Relaxed point defects in TaSr2Cu3O6 (P63/mcm)

Each is one defect in a periodic cell, named by the atoms that it adds and removes. Nearby atoms may have rearranged, and its site needn't be the most stable one. Unless it was free, the lattice is the bulk crystal's, which may come from another functional.

One O vacancy (Cu18O35Sr12Ta6, charge +2), loosely relaxed in r2SCAN:
71
Lattice="9.3113 5.3759 0 0 10.7518 0 0 0 11.5034" pbc="T T T"
Sr 0.01 3.604 0.028
Ta 3.108 5.38 0.015
Sr 0.013 7.147 0.039
Ta 6.213 10.752 0.006
Sr 6.137 7.214 0.148
Sr 6.14 14.291 0.144
O 2.287 3.867 1.036
O 8.508 6.755 1.014
O 2.287 6.888 1.04
O 8.511 14.75 1.018
O 4.793 5.375 1.089
O 5.291 9.311 1.074
O 7.9 10.75 1.083
O 5.298 12.194 1.075
Cu 8.537 6.811 2.828
Cu 8.537 14.69 2.832
Cu 2.311 3.918 2.858
Cu 4.747 5.373 2.897
Cu 2.296 6.841 2.861
Cu 5.366 9.339 2.888
Cu 7.861 10.755 2.901
Cu 5.37 12.171 2.89
Cu 1.135 10.744 3.004
O 8.533 6.851 4.64
O 8.531 14.654 4.643
O 2.273 3.908 4.673
O 4.832 5.378 4.695
O 2.27 6.847 4.676
O 5.383 9.291 4.696
O 1.77 10.755 4.725
O 7.928 10.754 4.71
O 5.385 12.218 4.699
Ta 3.122 5.378 5.744
Sr 6.231 7.181 5.71
Sr 6.228 14.326 5.713
Sr 0.021 3.602 5.77
Sr 0.021 7.153 5.772
Sr 3.138 8.953 5.766
Ta 0.034 10.755 5.775
Ta 6.232 10.754 5.782
Sr 3.14 12.556 5.767
O 0.839 1.469 6.85
O 3.988 3.909 6.803
O 1.442 5.377 6.834
O 7.619 5.379 6.759
O 3.989 6.848 6.8
O 0.839 9.287 6.85
O 7.07 9.277 6.848
O 4.518 10.753 6.816
O 7.071 12.229 6.85
Cu 3.989 3.974 8.611
Cu 1.478 5.378 8.649
Cu 7.62 5.379 8.557
Cu 3.986 6.782 8.607
Cu 4.579 10.753 8.619
Cu 0.809 1.347 8.667
Cu 7.03 9.307 8.667
Cu 0.807 9.398 8.667
Cu 7.029 12.192 8.669
O 3.998 3.931 10.43
O 7.36 5.376 10.356
O 4.001 6.82 10.426
O 4.511 10.754 10.43
O 0.899 1.403 10.516
O 1.405 5.377 10.468
O 7.048 9.25 10.491
O 0.891 9.341 10.516
O 7.051 12.253 10.493
Ta 9.027 5.375 11.214
Sr 3.179 1.86 11.338
Sr 3.178 8.887 11.325

One O vacancy (Cu18O35Sr12Ta6, charge +1, atomic moments summing to 0.5 μB), loosely relaxed in r2SCAN:
71
Lattice="9.3113 5.3759 0 0 10.7518 0 0 0 11.5034" pbc="T T T"
Sr 3.123 1.814 0.027
Ta 3.076 5.376 -0.001
Sr 9.298 8.966 0.035
Ta 6.206 10.751 0.001
Sr 6.133 3.55 0.061
Sr 6.135 7.201 0.077
Sr 9.3 12.538 0.056
O 8.438 6.791 1.01
O 8.432 14.719 1.012
O 2.243 3.905 1.07
O 4.776 5.372 1.063
O 2.251 6.854 1.068
O 5.331 9.295 1.079
O 7.888 10.747 1.091
O 5.339 12.212 1.081
Cu 1.46 10.751 2.716
Cu 8.586 6.782 2.828
Cu 8.583 14.727 2.829
Cu 2.276 3.942 2.888
Cu 4.739 5.375 2.878
Cu 2.276 6.821 2.887
Cu 5.378 9.34 2.894
Cu 7.864 10.75 2.912
Cu 5.38 12.17 2.895
O 8.536 6.872 4.648
O 1.723 10.752 4.606
O 8.533 14.635 4.647
O 2.267 3.908 4.7
O 4.82 5.377 4.685
O 2.268 6.848 4.699
O 5.381 9.292 4.702
O 7.932 10.753 4.725
O 5.381 12.216 4.704
Sr 6.24 7.171 5.707
Sr 3.129 8.965 5.736
Ta 0.065 10.753 5.694
Sr 3.131 12.542 5.735
Sr 6.238 14.336 5.712
Sr 0.024 3.59 5.794
Ta 3.128 5.378 5.762
Sr 0.026 7.166 5.789
Ta 6.228 10.754 5.785
O 7.638 5.378 6.736
O 0.878 1.444 6.833
O 3.986 3.901 6.814
O 1.437 5.379 6.84
O 3.987 6.856 6.812
O 0.877 9.309 6.834
O 7.069 9.27 6.838
O 4.52 10.753 6.835
O 7.071 12.236 6.839
Cu 7.675 5.377 8.537
Cu 3.93 3.944 8.628
Cu 3.932 6.806 8.625
Cu 4.556 10.756 8.65
Cu 0.858 1.352 8.659
Cu 1.462 5.379 8.652
Cu 7.026 9.317 8.653
Cu 0.854 9.392 8.661
Cu 7.027 12.181 8.655
O 7.452 5.377 10.349
O 3.924 3.885 10.448
O 3.933 6.86 10.446
O 0.904 1.417 10.511
O 1.368 5.38 10.467
O 0.891 9.327 10.513
O 7.045 9.261 10.472
O 4.481 10.756 10.468
O 7.053 12.239 10.473
Ta 9.085 5.377 11.304
Sr 3.122 8.937 11.502

One Sr vacancy (Cu18O36Sr11Ta6, charge -2), loosely relaxed in r2SCAN:
71
Lattice="9.3113 5.3759 0 0 10.7518 0 0 0 11.5034" pbc="T T T"
Sr 6.207 14.329 0.079
O 4.982 5.513 1.034
O 5.148 12.302 1.035
O 8.496 14.428 1.036
O 2.511 4.045 1.14
O 8.466 6.555 1.14
O 2.322 6.889 1.068
O 5.284 9.312 1.071
O 1.708 10.664 1.071
O 7.654 10.897 1.14
Cu 4.838 5.455 2.836
Cu 5.269 12.209 2.836
Cu 8.518 14.588 2.837
Cu 2.41 3.995 2.92
Cu 8.465 6.668 2.921
Cu 2.342 6.871 2.878
Cu 5.293 9.345 2.88
Cu 1.678 10.656 2.881
Cu 7.752 10.837 2.921
O 2.255 3.889 4.725
O 4.797 5.397 4.661
O 2.283 6.881 4.7
O 8.448 6.853 4.726
O 5.314 9.288 4.702
O 1.712 10.709 4.703
O 7.919 10.759 4.725
O 5.343 12.207 4.661
O 8.483 14.651 4.662
Sr 6.206 3.584 5.667
Ta 3.118 5.385 5.747
Sr 0.001 7.167 5.744
Sr 6.206 7.166 5.748
Ta 0 10.734 5.75
Ta 6.192 10.759 5.748
Sr 3.105 12.54 5.746
Sr -0.001 3.584 5.754
Sr 3.103 8.96 5.837
O 0.866 1.475 6.772
O 3.992 3.911 6.791
O 7.598 5.337 6.793
O 1.394 5.388 6.772
O 3.969 6.83 6.838
O 0.826 9.272 6.836
O 7.052 9.263 6.771
O 4.515 10.774 6.838
O 7.031 12.254 6.791
Cu 0.849 1.283 8.575
Cu 4.019 3.965 8.613
Cu 7.636 5.287 8.616
Cu 1.562 5.463 8.576
Cu 6.903 9.37 8.576
Cu 6.969 12.243 8.613
Cu 4.042 6.832 8.663
Cu 0.797 9.203 8.661
Cu 4.472 10.833 8.663
O 0.855 1.171 10.355
O 4.029 3.935 10.423
O 7.607 5.292 10.426
O 1.657 5.515 10.357
O 6.805 9.422 10.356
O 6.991 12.265 10.424
O 4.168 6.926 10.464
O 0.816 9.049 10.462
O 4.329 10.89 10.463
Sr 3.105 8.956 11.411
Sr 2.876 1.921 11.498
Ta 3.216 5.434 11.497
Sr 0.001 6.897 11.499
Sr 6.44 7.301 11.498
Ta 0.002 10.619 11.5
Ta 6.097 10.812 11.498

One Cu vacancy (Cu17O36Sr12Ta6, charge -1), loosely relaxed in r2SCAN:
71
Lattice="9.3113 5.3759 0 0 10.7518 0 0 0 11.5034" pbc="T T T"
Ta 3.11 5.376 0
Sr -0.001 7.172 0
Sr 3.086 8.976 0.026
Sr 9.31 8.955 0.001
Ta 6.206 10.751 0.011
Sr 3.086 12.527 0.026
Ta 0.079 10.753 0.073
O 1.703 10.751 1.015
O 2.255 3.906 1.063
O 4.811 5.376 1.057
O 2.255 6.846 1.062
O 8.45 6.862 1.068
O 5.369 9.269 1.061
O 7.913 10.751 1.062
O 5.369 12.234 1.06
O 8.449 14.642 1.067
Cu 2.289 3.984 2.875
Cu 4.771 5.375 2.875
Cu 2.287 6.771 2.875
Cu 8.419 6.844 2.875
Cu 5.433 9.303 2.875
Cu 7.86 10.751 2.875
Cu 5.433 12.199 2.875
Cu 8.421 14.665 2.875
O 2.253 3.907 4.688
O 4.81 5.377 4.692
O 2.254 6.845 4.688
O 8.449 6.865 4.681
O 5.369 9.27 4.689
O 1.701 10.753 4.737
O 7.911 10.752 4.688
O 5.369 12.234 4.69
O 8.448 14.641 4.682
Sr 3.088 8.975 5.723
Ta 0.072 10.753 5.678
Ta 6.205 10.752 5.74
Sr 3.089 12.53 5.724
Sr 6.228 3.603 5.796
Ta 3.109 5.376 5.75
Sr 6.23 7.15 5.793
Sr 9.308 8.958 5.751
Sr 9.31 12.547 5.751
O 0.832 1.499 6.815
O 3.947 3.901 6.814
O 1.406 5.376 6.813
O 7.614 5.377 6.819
O 3.948 6.852 6.813
O 0.832 9.254 6.815
O 7.06 9.287 6.815
O 4.51 10.752 6.81
O 7.06 12.217 6.815
Cu 0.766 1.476 8.625
Cu 3.925 3.947 8.627
Cu 1.454 5.376 8.627
Cu 7.646 5.379 8.628
Cu 3.923 6.801 8.627
Cu 0.771 9.274 8.625
Cu 7.041 9.326 8.627
Cu 4.566 10.752 8.627
Cu 7.037 12.174 8.627
O 0.831 1.5 10.435
O 3.947 3.9 10.44
O 1.406 5.375 10.442
O 7.617 5.376 10.438
O 3.948 6.851 10.44
O 0.832 9.253 10.436
O 7.062 9.287 10.44
O 4.511 10.752 10.443
O 7.062 12.215 10.439
Sr 6.228 3.6 11.458
Sr 6.231 7.152 11.461

One Ta vacancy (Cu18O36Sr12Ta5, charge -5), loosely relaxed in r2SCAN:
71
Lattice="9.3113 5.3759 0 0 10.7518 0 0 0 11.5034" pbc="T T T"
Sr 3.077 1.776 0.004
Sr 0.003 3.547 0.014
Ta 3.107 5.377 0.01
Sr 6.249 7.149 0.007
Sr 0.002 7.204 -0.001
Sr 3.07 8.983 0.015
Sr 6.24 14.351 0.012
O 5.371 9.297 1.017
O 7.888 10.754 1.018
O 5.37 12.204 1.02
O 2.268 3.92 1.129
O 4.788 5.379 1.129
O 2.264 6.83 1.128
O 8.121 7.451 1.311
O 2.391 10.76 1.309
O 8.131 14.072 1.296
Cu 5.394 9.332 2.826
Cu 7.847 10.752 2.828
Cu 5.382 12.167 2.829
Cu 2.284 3.946 2.926
Cu 4.756 5.379 2.925
Cu 2.274 6.804 2.925
Cu 8.259 7.204 3.006
Cu 2.106 10.758 3.004
Cu 8.267 14.309 2.995
O 2.263 3.915 4.749
O 4.786 5.38 4.747
O 2.259 6.833 4.748
O 5.346 9.257 4.657
O 7.93 10.754 4.658
O 5.34 12.243 4.659
O 8.45 6.864 4.761
O 1.717 10.755 4.759
O 8.452 14.637 4.753
Sr 0 3.581 5.744
Sr 6.207 3.587 5.736
Ta 9.309 5.374 5.749
Sr 0.001 7.169 5.747
Sr 3.098 8.96 5.74
Ta 6.206 10.751 5.656
Sr 3.1 1.79 5.756
Sr 6.209 7.164 5.753
Ta 3.103 5.376 5.854
O 0.854 1.484 6.745
O 7.594 5.369 6.744
O 0.855 9.265 6.744
O 3.969 3.882 6.846
O 1.377 5.373 6.846
O 3.963 6.873 6.847
O 7.051 9.291 6.754
O 4.519 10.747 6.754
O 7.047 12.214 6.753
Cu 1.065 1.851 8.491
Cu 7.166 5.37 8.489
Cu 1.073 8.889 8.488
Cu 7.039 9.323 8.577
Cu 4.556 10.748 8.577
Cu 7.03 12.182 8.576
Cu 3.933 3.961 8.678
Cu 1.464 5.376 8.678
Cu 3.918 6.798 8.681
O 1.216 2.103 10.184
O 6.864 5.372 10.179
O 1.233 8.622 10.175
O 7.053 9.298 10.376
O 4.528 10.75 10.376
O 7.049 12.209 10.375
O 3.948 3.922 10.488
O 1.426 5.373 10.489
O 3.947 6.835 10.492
Ta 6.209 10.752 11.487

One Ta vacancy (Cu18O36Sr12Ta5, charge -4, atomic moments summing to 1 μB), loosely relaxed in r2SCAN:
71
Lattice="9.3113 5.3759 0 0 10.7518 0 0 0 11.5034" pbc="T T T"
Sr 0.005 3.553 0.012
Ta 3.105 5.377 0.016
Sr 6.24 7.151 0.001
Sr 3.076 8.976 0.008
Sr 6.233 14.349 0.006
O 5.37 9.296 1.024
O 7.89 10.755 1.026
O 5.37 12.205 1.028
O 2.266 3.915 1.123
O 4.79 5.377 1.122
O 2.259 6.832 1.123
O 8.128 7.431 1.312
O 2.368 10.76 1.309
O 8.153 14.106 1.28
Cu 5.393 9.331 2.832
Cu 7.848 10.753 2.834
Cu 5.381 12.167 2.835
Cu 2.286 3.946 2.922
Cu 4.754 5.379 2.921
Cu 2.272 6.801 2.921
Cu 8.271 7.174 3
Cu 2.074 10.761 2.997
Cu 8.303 14.349 2.969
O 2.263 3.912 4.745
O 4.789 5.38 4.743
O 2.257 6.835 4.744
O 5.349 9.26 4.66
O 7.926 10.755 4.661
O 5.342 12.24 4.662
O 8.458 14.64 4.734
O 8.45 6.862 4.755
O 1.715 10.758 4.753
Sr 6.203 3.583 5.734
Sr 3.105 8.957 5.742
Sr 9.31 8.965 5.745
Ta 6.206 10.751 5.674
Ta 9.308 16.125 5.745
Sr 3.107 1.794 5.762
Ta 3.103 5.376 5.84
Sr -0.001 7.163 5.75
Sr 6.202 7.168 5.758
O 0.849 1.481 6.749
O 7.598 5.366 6.744
O 0.853 9.268 6.744
O 3.969 3.886 6.846
O 1.38 5.372 6.846
O 3.96 6.869 6.848
O 7.054 9.29 6.762
O 4.517 10.747 6.762
O 7.048 12.218 6.76
Cu 1.03 1.798 8.504
Cu 7.225 5.367 8.497
Cu 1.046 8.938 8.495
Cu 7.04 9.326 8.584
Cu 4.558 10.747 8.585
Cu 7.027 12.182 8.583
Cu 3.932 3.962 8.674
Cu 1.464 5.375 8.675
Cu 3.918 6.797 8.678
O 1.189 2.059 10.19
O 6.913 5.37 10.181
O 1.208 8.664 10.178
O 7.056 9.296 10.384
O 4.526 10.751 10.385
O 7.048 12.212 10.384
O 3.947 3.922 10.482
O 1.425 5.372 10.483
O 3.946 6.833 10.487
Sr 3.081 1.781 11.502
Sr 0.002 7.194 11.496
Ta 6.21 10.75 11.488

One interstitial O atom (Cu18O37Sr12Ta6, charge -2), loosely relaxed in r2SCAN:
73
Lattice="9.3113 5.3759 0 0 10.7518 0 0 0 11.5034" pbc="T T T"
Ta 3.089 5.358 0.011
Ta 0.025 10.735 0.001
Ta 6.213 10.764 0.011
Sr 0.009 7.161 0.235
Sr 6.211 7.162 0.163
Sr 3.109 12.537 0.413
O 2.114 4.017 1.017
O 4.818 5.264 1.038
O 2.362 6.922 1.046
O 8.553 6.9 1.031
O 5.267 9.316 1.043
O 1.672 10.562 1.008
O 7.933 10.62 1.043
O 5.538 12.281 1.015
O 8.344 14.697 1.036
Cu 2.322 3.726 2.864
Cu 4.735 5.218 2.857
Cu 2.417 6.838 2.864
Cu 8.627 6.843 2.85
Cu 5.285 9.399 2.863
Cu 7.843 10.609 2.86
Cu 1.82 10.88 2.854
Cu 5.18 12.222 2.863
O 3.114 12.534 2.865
Cu 8.394 14.778 2.854
O 2.119 4.008 4.715
O 4.817 5.254 4.68
O 2.367 6.912 4.683
O 8.556 6.889 4.673
O 5.272 9.306 4.685
O 1.679 10.553 4.703
O 7.932 10.609 4.679
O 5.541 12.269 4.712
O 8.352 14.684 4.674
Sr 3.11 12.527 5.318
Sr 0.014 7.149 5.499
Sr 6.219 7.146 5.568
Ta 3.095 5.349 5.721
Ta 0.027 10.725 5.709
Ta 6.217 10.753 5.721
Sr 0.019 3.568 5.973
Sr 3.103 8.959 5.977
Sr 6.212 14.314 5.973
O 0.945 1.394 6.789
O 3.867 3.84 6.799
O 1.403 5.504 6.813
O 7.613 5.455 6.8
O 4.05 6.794 6.805
O 0.735 9.183 6.805
O 6.987 9.202 6.806
O 4.527 10.843 6.801
O 7.198 12.143 6.811
Cu 0.939 1.357 8.605
Cu 3.824 3.864 8.615
Cu 7.654 5.485 8.612
Cu 1.437 5.57 8.619
Cu 4.041 6.747 8.617
Cu 0.669 9.193 8.611
Cu 6.938 9.235 8.617
Cu 4.563 10.871 8.617
Cu 7.223 12.084 8.617
O 0.941 1.405 10.424
O 3.856 3.851 10.432
O 1.397 5.517 10.425
O 7.604 5.465 10.426
O 4.046 6.804 10.429
O 0.733 9.189 10.417
O 6.982 9.213 10.429
O 4.523 10.852 10.434
O 7.197 12.152 10.423
Sr 0.018 3.58 11.256
Sr 3.1 8.965 11.258
Sr 6.2 14.314 11.253

One interstitial O atom (Cu18O37Sr12Ta6, charge -1, atomic moments summing to 1 μB), loosely relaxed in r2SCAN:
73
Lattice="9.3113 5.3759 0 0 10.7518 0 0 0 11.5034" pbc="T T T"
Sr 6.218 7.148 0.179
Sr 0.001 7.158 0.234
Sr 3.104 12.542 0.316
O 2.128 4.004 1.042
O 4.806 5.252 1.045
O 2.362 6.903 1.046
O 8.562 6.898 1.041
O 5.268 9.315 1.047
O 1.688 10.583 1.018
O 7.927 10.612 1.044
O 5.51 12.264 1.03
O 8.356 14.695 1.047
O 3.112 1.922 2.867
Cu 2.299 3.732 2.872
Cu 4.77 5.236 2.86
Cu 2.416 6.863 2.856
Cu 8.609 6.851 2.855
Cu 5.273 9.372 2.862
Cu 7.868 10.581 2.855
Cu 1.885 10.93 2.858
Cu 5.132 12.241 2.865
Cu 8.385 14.766 2.859
O 2.126 3.996 4.7
O 4.805 5.246 4.677
O 2.365 6.893 4.67
O 8.562 6.892 4.674
O 5.268 9.312 4.679
O 1.693 10.58 4.702
O 7.921 10.604 4.671
O 5.51 12.259 4.701
O 8.357 14.691 4.674
Sr 3.109 12.54 5.418
Sr 0.003 7.15 5.489
Sr 6.216 7.15 5.546
Ta 3.102 5.359 5.746
Ta 0.03 10.728 5.717
Ta 6.214 10.743 5.731
Sr 0.006 3.566 5.977
Sr 3.111 8.947 5.961
Sr 6.222 14.315 5.972
O 0.951 1.403 6.792
O 3.868 3.837 6.801
O 1.4 5.499 6.805
O 7.614 5.467 6.796
O 4.055 6.79 6.802
O 0.746 9.186 6.801
O 6.978 9.201 6.806
O 4.515 10.845 6.8
O 7.189 12.14 6.804
Cu 0.938 1.355 8.606
Cu 3.816 3.856 8.616
Cu 1.437 5.544 8.614
Cu 7.663 5.494 8.609
Cu 4.044 6.734 8.613
Cu 0.677 9.201 8.611
Cu 6.929 9.229 8.618
Cu 4.563 10.87 8.615
Cu 7.206 12.078 8.615
O 0.95 1.404 10.423
O 3.861 3.836 10.433
O 1.4 5.497 10.427
O 7.612 5.468 10.423
O 4.053 6.792 10.426
O 0.743 9.188 10.422
O 6.975 9.202 10.431
O 4.515 10.85 10.432
O 7.183 12.147 10.427
Sr 0.007 3.566 11.256
Sr 3.106 8.953 11.27
Sr 6.221 14.323 11.261
Ta 3.101 5.362 11.485
Ta 0.026 10.732 11.502
Ta 6.212 10.749 11.5

One interstitial Sr atom (Cu18O36Sr13Ta6, charge +2), loosely relaxed in r2SCAN:
73
Lattice="9.3113 5.3759 0 0 10.7518 0 0 0 11.5034" pbc="T T T"
Ta 3.115 5.379 0.008
Ta 6.216 10.735 0.012
Ta 9.305 16.12 0.018
Sr 0.005 3.573 0.182
Sr 3.114 8.956 0.182
Sr 6.205 14.325 0.184
O 2.126 6.794 1.043
O 2.422 3.76 1.093
O 4.816 5.491 1.053
O 8.355 6.789 1.057
O 5.461 9.206 1.058
O 7.937 10.883 1.051
O 1.738 10.954 1.11
O 5.167 12.142 1.106
O 8.571 14.554 1.054
Cu 2.327 4.418 2.863
Cu 4.792 5.523 2.859
Cu 2.055 6.838 2.852
Cu 8.339 6.751 2.863
Cu 5.502 9.213 2.863
Cu 1.174 10.522 2.872
Cu 8.029 10.914 2.861
Cu 5.816 11.896 2.87
Sr 3.114 12.502 2.866
Cu 8.558 14.453 2.862
O 2.427 3.746 4.627
O 1.747 10.956 4.628
O 5.163 12.139 4.631
O 4.821 5.485 4.665
O 2.129 6.786 4.664
O 8.359 6.782 4.669
O 5.466 9.198 4.669
O 7.942 10.877 4.671
O 8.577 14.548 4.673
Sr 0.01 3.565 5.54
Sr 3.115 8.953 5.538
Sr 6.208 14.324 5.54
Ta 3.117 5.371 5.703
Ta 6.22 10.73 5.709
Ta 9.31 16.116 5.71
Sr 6.219 7.152 5.993
Sr 0.009 7.153 6.051
Sr 3.114 12.532 6.355
O 0.715 1.511 6.804
O 4.081 3.989 6.798
O 1.439 5.207 6.779
O 7.65 5.239 6.792
O 3.843 6.871 6.783
O 0.98 9.367 6.784
O 7.158 9.35 6.787
O 4.541 10.587 6.801
O 6.917 12.267 6.781
Cu 0.616 1.478 8.615
Cu 4.106 4.091 8.608
Cu 1.481 5.166 8.603
Cu 7.684 5.198 8.611
Cu 3.792 6.861 8.6
Cu 0.998 9.436 8.609
Cu 7.173 9.406 8.604
Cu 4.612 10.519 8.613
Cu 6.846 12.251 8.606
O 0.713 1.514 10.427
O 4.078 3.994 10.421
O 1.436 5.213 10.431
O 7.647 5.246 10.431
O 3.839 6.876 10.421
O 0.977 9.377 10.438
O 7.151 9.36 10.426
O 4.536 10.596 10.425
O 6.911 12.269 10.434
Sr 3.113 12.537 10.884
Sr 0.002 7.162 11.173
Sr 6.211 7.163 11.235

One interstitial Cu atom (Cu19O36Sr12Ta6, charge +1), loosely relaxed in r2SCAN:
73
Lattice="9.3113 5.3759 0 0 10.7518 0 0 0 11.5034" pbc="T T T"
Ta 3.142 5.377 0.002
Ta 9.296 5.402 0.002
Ta 6.196 10.718 0.001
Sr 0.024 3.576 0.278
Sr 3.103 8.977 0.278
Sr 6.196 14.319 0.279
O 2.473 3.675 1.006
O 1.793 11.043 1.006
O 5.058 12.151 1.002
O 4.799 5.469 1.102
O 2.162 6.744 1.087
O 8.389 6.791 1.102
O 5.447 9.239 1.103
O 7.87 10.885 1.086
O 8.601 14.62 1.087
Cu 3.09 1.792 1.916
Cu 2.433 3.91 2.833
Cu 1.617 10.886 2.832
Cu 5.267 12.082 2.828
Cu 4.762 5.5 2.917
Cu 2.173 6.73 2.902
Cu 8.379 6.741 2.918
Cu 5.495 9.259 2.918
Cu 7.852 10.877 2.9
Cu 8.605 14.641 2.901
O 2.288 3.929 4.645
O 1.663 10.76 4.644
O 5.366 12.181 4.642
O 4.808 5.469 4.728
O 2.18 6.816 4.712
O 8.383 6.8 4.728
O 5.44 9.227 4.728
O 7.922 10.83 4.711
O 8.528 14.601 4.712
Sr 0 3.582 5.62
Sr 3.106 8.957 5.62
Sr 6.21 14.336 5.618
Sr 3.106 12.54 5.724
Ta 3.097 5.387 5.774
Ta 6.227 10.752 5.772
Ta 9.307 16.108 5.774
Sr 0.003 7.165 5.944
Sr 6.213 7.164 5.942
O 0.832 1.507 6.775
O 4.001 3.899 6.774
O 4.487 10.712 6.774
O 1.415 5.29 6.851
O 7.619 5.283 6.851
O 3.877 6.887 6.85
O 0.921 9.325 6.853
O 7.134 9.328 6.85
O 6.982 12.257 6.851
Cu 0.636 1.487 8.577
Cu 4.085 4.081 8.576
Cu 4.602 10.549 8.576
Cu 1.469 5.22 8.67
Cu 7.66 5.249 8.667
Cu 3.823 6.866 8.667
Cu 0.954 9.41 8.672
Cu 7.148 9.383 8.667
Cu 6.893 12.242 8.671
O 0.661 1.557 10.395
O 4.131 4.028 10.394
O 4.534 10.534 10.393
O 1.418 5.217 10.495
O 7.611 5.269 10.488
O 3.868 6.902 10.487
O 7.157 9.326 10.488
O 0.983 9.362 10.497
O 6.921 12.292 10.495
Sr 3.112 12.54 10.604
Sr 0.005 7.164 11.305
Sr 6.212 7.167 11.357

One interstitial Ta atom (Cu18O36Sr12Ta7, charge +5), relaxed in r2SCAN:
73
Lattice="9.3113 5.3759 0 0 10.7518 0 0 0 11.5034" pbc="T T T"
Sr 6.203 7.164 0.162
Sr 0.046 3.573 0.283
Sr 3.093 8.998 0.276
Sr 6.177 14.298 0.27
O 2.488 3.438 1.148
O 4.711 5.391 1.09
O 2.204 6.647 1.069
O 8.487 6.754 1.089
O 5.424 9.345 1.092
O 7.763 10.892 1.07
O 1.996 11.189 1.14
O 4.839 12.253 1.145
O 8.66 14.712 1.068
Ta 3.108 12.545 1.795
Cu 4.704 5.428 2.901
Cu 2.191 6.643 2.882
Cu 8.462 6.734 2.901
Cu 5.462 9.339 2.902
Cu 7.769 10.902 2.883
Cu 8.667 14.707 2.881
Cu 2.459 4.019 2.969
Cu 1.496 10.871 2.962
Cu 5.357 11.982 2.969
O 2.287 3.878 4.735
O 4.781 5.423 4.694
O 2.2 6.773 4.68
O 8.429 6.804 4.694
O 5.416 9.274 4.695
O 1.704 10.791 4.729
O 7.873 10.832 4.682
O 5.322 12.206 4.735
O 8.552 14.645 4.679
Sr 0.002 3.588 5.642
Sr 3.101 8.956 5.638
Sr 6.216 14.332 5.641
Sr 3.105 1.792 5.838
Ta 3.119 5.41 5.824
Ta 9.274 5.371 5.821
Sr 6.208 7.167 5.8
Ta 6.232 10.722 5.826
Sr 0.001 7.168 5.905
O 0.793 1.526 6.819
O 4.035 3.926 6.816
O 7.58 5.318 6.836
O 3.921 6.905 6.836
O 7.126 9.28 6.84
O 4.488 10.673 6.817
O 1.428 5.321 6.871
O 0.891 9.328 6.868
O 7 12.232 6.871
Cu 0.434 1.451 8.588
Cu 4.137 4.269 8.587
Cu 7.558 5.291 8.638
Cu 3.906 6.931 8.639
Cu 7.162 9.27 8.642
Cu 4.736 10.406 8.587
Cu 1.527 5.212 8.678
Cu 0.934 9.468 8.676
Cu 6.854 12.194 8.678
Sr 3.099 12.533 9.856
O 0.712 1.576 10.414
O 4.104 3.961 10.412
O 4.49 10.579 10.414
O 1.436 5.176 10.512
O 7.46 5.295 10.464
O 3.96 7.012 10.464
O 7.203 9.182 10.468
O 1.008 9.409 10.51
O 6.87 12.288 10.512
Ta 9.153 5.411 11.305
Ta 3.215 5.489 11.307
Ta 6.257 10.591 11.307
Sr 9.31 12.544 11.358

One interstitial Ta atom (Cu18O36Sr12Ta7, charge +4, atomic moments summing to 0.8 μB), loosely relaxed in r2SCAN:
73
Lattice="9.3113 5.3759 0 0 10.7518 0 0 0 11.5034" pbc="T T T"
Sr 0.041 3.579 0.208
Sr 3.091 8.991 0.209
Sr 6.183 14.303 0.204
Sr 6.203 7.161 0.257
O 2.456 3.527 1.117
O 4.722 5.349 1.108
O 2.234 6.674 1.084
O 8.518 6.789 1.106
O 5.383 9.356 1.106
O 7.77 10.852 1.081
O 1.925 11.116 1.114
O 4.925 12.234 1.114
O 8.624 14.725 1.087
Ta 3.102 1.793 1.538
Cu 2.394 3.96 2.94
Cu 4.715 5.372 2.925
Cu 2.232 6.693 2.901
Cu 8.505 6.771 2.923
Cu 5.409 9.356 2.923
Cu 1.582 10.846 2.94
Cu 7.788 10.84 2.897
Cu 5.331 12.068 2.939
Cu 8.609 14.72 2.903
O 2.236 3.942 4.725
O 4.793 5.387 4.725
O 2.237 6.819 4.705
O 8.458 6.829 4.723
O 5.378 9.282 4.723
O 1.678 10.715 4.725
O 7.893 10.778 4.702
O 5.401 12.219 4.724
O 8.496 14.655 4.707
Sr 3.104 1.792 5.627
Sr 0.005 3.586 5.744
Sr 3.102 8.96 5.745
Sr 6.211 14.33 5.747
Ta 3.106 5.404 5.82
Ta 9.288 5.363 5.822
Sr 0 7.168 5.84
Sr 6.21 7.167 5.764
Ta 6.234 10.735 5.819
O 0.87 1.494 6.823
O 3.965 3.877 6.82
O 4.483 10.757 6.821
O 1.419 5.367 6.881
O 7.588 5.357 6.859
O 3.951 6.88 6.857
O 0.854 9.297 6.883
O 7.09 9.267 6.859
O 7.044 12.215 6.881
Cu 0.413 1.408 8.582
Cu 4.101 4.314 8.581
Cu 4.797 10.407 8.579
Cu 1.507 5.275 8.685
Cu 7.559 5.335 8.664
Cu 3.947 6.914 8.662
Cu 7.126 9.243 8.664
Cu 0.888 9.42 8.687
Cu 6.917 12.178 8.685
Sr 3.105 12.533 9.622
O 0.749 1.556 10.402
O 4.072 3.943 10.4
O 4.488 10.613 10.398
O 1.429 5.232 10.516
O 7.479 5.343 10.493
O 3.995 6.975 10.491
O 7.152 9.169 10.493
O 0.963 9.374 10.517
O 6.917 12.27 10.515
Ta 9.179 5.421 11.342
Ta 3.211 5.465 11.341
Ta 6.236 10.606 11.338
Sr 0 7.167 11.449
